Relaxed surfaces of NdRh6Sb4 (P-6m2)

Miller indices refer to the conventional cell with roughly a = 7.6 Å, c = 4.1 Å. A slab's termination, or an adsorbate's site, needn't be the most stable one. Unless it was free, the lattice is the bulk crystal's, which may come from another functional.

A (20-21) slab (3 Nd, 18 Rh and 12 Sb atoms), relaxed in RPBE with the first 11 atoms held:
33
Lattice="7.6759 0 0 3.838 10.5609 0 0 0 22.2339" pbc="T T F"
Sb 3.838 1.794 10.343
Rh 7.676 9.649 10.423
Rh 3.838 6.67 10.841
Rh 2.309 3.943 10.948
Rh 5.367 3.943 10.948
Nd 7.676 6.377 11.204
Rh 1.515 0.949 11.385
Rh 6.161 0.949 11.385
Sb 5.47 8.772 11.505
Sb 9.881 8.772 11.505
Sb 7.676 3.179 11.891
Sb 7.676 9.193 7.748
Rh 7.676 6.59 8.235
Rh 3.838 3.463 8.417
Rh 2.371 0.783 8.456
Rh 5.305 0.783 8.456
Nd 7.676 3.127 8.744
Sb 2.296 5.603 8.795
Sb 5.38 5.603 8.795
Rh 5.403 8.324 8.948
Rh 9.949 8.324 8.948
Sb 3.838 10.474 9.053
Rh 3.838 2.306 12.949
Sb 3.838 5.056 12.995
Rh 3.838 9.919 13.279
Rh 5.51 7.092 13.454
Rh 9.842 7.092 13.454
Nd 7.676 9.522 13.696
Rh 1.501 4.096 13.782
Rh 6.174 4.096 13.782
Sb 1.654 1.422 14.118
Sb 6.022 1.422 14.118
Sb 7.676 6.172 14.62

A (20-21) slab (3 Nd, 18 Rh and 12 Sb atoms), relaxed in RPBE with the first 16 atoms held:
33
Lattice="7.6759 0 0 3.838 10.5609 0 0 0 22.2339" pbc="T T F"
Sb 7.676 9.193 6.498
Rh 7.676 6.59 6.985
Rh 2.371 0.783 7.206
Rh 5.305 0.783 7.206
Rh 3.838 3.463 7.167
Nd 7.676 3.127 7.494
Sb 2.296 5.603 7.545
Sb 5.38 5.603 7.545
Rh 5.403 8.324 7.698
Rh 9.949 8.324 7.698
Sb 3.838 10.474 7.803
Sb 3.838 1.794 9.093
Rh 7.676 9.649 9.173
Rh 3.838 6.67 9.591
Rh 2.309 3.943 9.698
Rh 5.367 3.943 9.698
Nd 7.676 6.329 9.974
Rh 1.505 0.942 10.065
Rh 6.171 0.942 10.065
Sb 5.433 8.788 10.253
Sb 9.919 8.788 10.253
Sb 7.676 3.067 10.638
Rh 3.838 2.292 11.689
Sb 3.838 5.042 11.741
Rh 3.838 9.958 12.033
Rh 5.53 7.066 12.178
Rh 9.822 7.066 12.178
Nd 7.676 9.463 12.436
Rh 1.494 4.069 12.506
Rh 6.182 4.069 12.506
Sb 1.673 1.403 12.864
Sb 6.003 1.403 12.864
Sb 7.676 6.136 13.374

A (20-21) slab with O added as an adsorbate (3 Nd, 1 O, 18 Rh and 12 Sb atoms), relaxed in RPBE with the first 17 atoms held:
34
Lattice="7.6759 0 0 3.838 10.5609 0 0 0 22.2339" pbc="T T F"
Sb 7.676 6.172 6.363
Sb 1.654 1.422 6.866
Sb 6.022 1.422 6.866
Rh 1.501 4.096 7.201
Rh 6.174 4.096 7.201
Nd 7.676 9.522 7.287
Rh 5.51 7.092 7.53
Rh 9.842 7.092 7.53
Rh 3.838 9.919 7.705
Rh 3.838 2.306 8.034
Sb 3.838 5.056 7.989
Sb 7.676 3.179 9.093
Sb 5.47 8.772 9.478
Sb 9.881 8.772 9.478
Rh 1.515 0.949 9.599
Rh 6.161 0.949 9.599
Nd 7.676 6.377 9.78
Rh 2.318 4.029 10.074
Rh 5.302 3.995 10.089
Rh 3.841 6.658 10.097
Rh 7.664 9.691 10.521
Sb 3.851 1.805 10.581
Sb 3.894 10.527 11.859
Rh 5.403 8.333 12.029
Rh 9.97 8.409 12.039
Sb 5.381 5.575 12.209
Sb 2.324 5.769 12.165
Rh 5.363 0.794 12.464
Nd 7.942 3.184 12.458
Rh 2.431 0.852 12.601
Rh 3.632 3.487 12.598
Rh 7.665 6.62 12.755
Sb 7.693 9.231 13.194
O 2.054 2.621 13.645

A (20-21) slab with CO added as an adsorbate (1 C, 3 Nd, 1 O, 18 Rh and 12 Sb atoms), relaxed in RPBE with the first 17 atoms held:
35
Lattice="7.6759 0 0 3.838 10.5609 0 0 0 22.2339" pbc="T T F"
Sb 7.676 6.172 6.363
Sb 1.654 1.422 6.866
Sb 6.022 1.422 6.866
Rh 1.501 4.096 7.201
Rh 6.174 4.096 7.201
Nd 7.676 9.522 7.287
Rh 5.51 7.092 7.53
Rh 9.842 7.092 7.53
Rh 3.838 9.919 7.705
Rh 3.838 2.306 8.034
Sb 3.838 5.056 7.989
Sb 7.676 3.179 9.093
Sb 5.47 8.772 9.478
Sb 9.881 8.772 9.478
Rh 1.515 0.949 9.599
Rh 6.161 0.949 9.599
Nd 7.676 6.377 9.78
Rh 2.316 4.024 10.068
Rh 5.32 3.988 10.095
Rh 3.834 6.643 10.121
Rh 7.675 9.682 10.503
Sb 3.841 1.805 10.576
Sb 3.863 10.525 11.892
Rh 5.38 8.363 12.035
Rh 9.962 8.373 12.026
Sb 5.334 5.606 12.24
Sb 2.287 5.681 12.196
Nd 7.637 3.173 12.376
Rh 5.326 0.802 12.48
Rh 2.406 0.889 12.608
Rh 3.657 3.408 12.631
Rh 7.647 6.616 12.732
Sb 7.683 9.207 13.181
C 2.307 2.525 13.777
O 1.43 2.897 14.552

A (20-21) slab with CO added as an adsorbate (1 C, 3 Nd, 1 O, 18 Rh and 12 Sb atoms), relaxed in RPBE with the first 17 atoms held:
35
Lattice="7.6759 0 0 3.838 10.5609 0 0 0 22.2339" pbc="T T F"
Sb 7.676 6.172 6.363
Sb 1.654 1.422 6.866
Sb 6.022 1.422 6.866
Rh 1.501 4.096 7.201
Rh 6.174 4.096 7.201
Nd 7.676 9.522 7.287
Rh 5.51 7.092 7.53
Rh 9.842 7.092 7.53
Rh 3.838 9.919 7.705
Rh 3.838 2.306 8.034
Sb 3.838 5.056 7.989
Sb 7.676 3.179 9.093
Sb 5.47 8.772 9.478
Sb 9.881 8.772 9.478
Rh 1.515 0.949 9.599
Rh 6.161 0.949 9.599
Nd 7.676 6.377 9.78
Rh 2.339 3.994 10.107
Rh 5.337 3.994 10.107
Rh 3.838 6.642 10.122
Rh 7.676 9.682 10.501
Sb 3.838 1.808 10.591
Sb 3.838 10.511 11.914
Rh 5.399 8.355 12.028
Rh 9.953 8.355 12.028
Sb 2.293 5.647 12.211
Sb 5.383 5.647 12.211
Nd 7.676 3.172 12.258
Rh 2.378 0.799 12.503
Rh 5.298 0.799 12.503
Rh 3.838 3.458 12.686
Rh 7.676 6.61 12.778
Sb 7.676 9.208 13.189
C 3.838 2.977 14.481
O 3.838 2.734 15.622
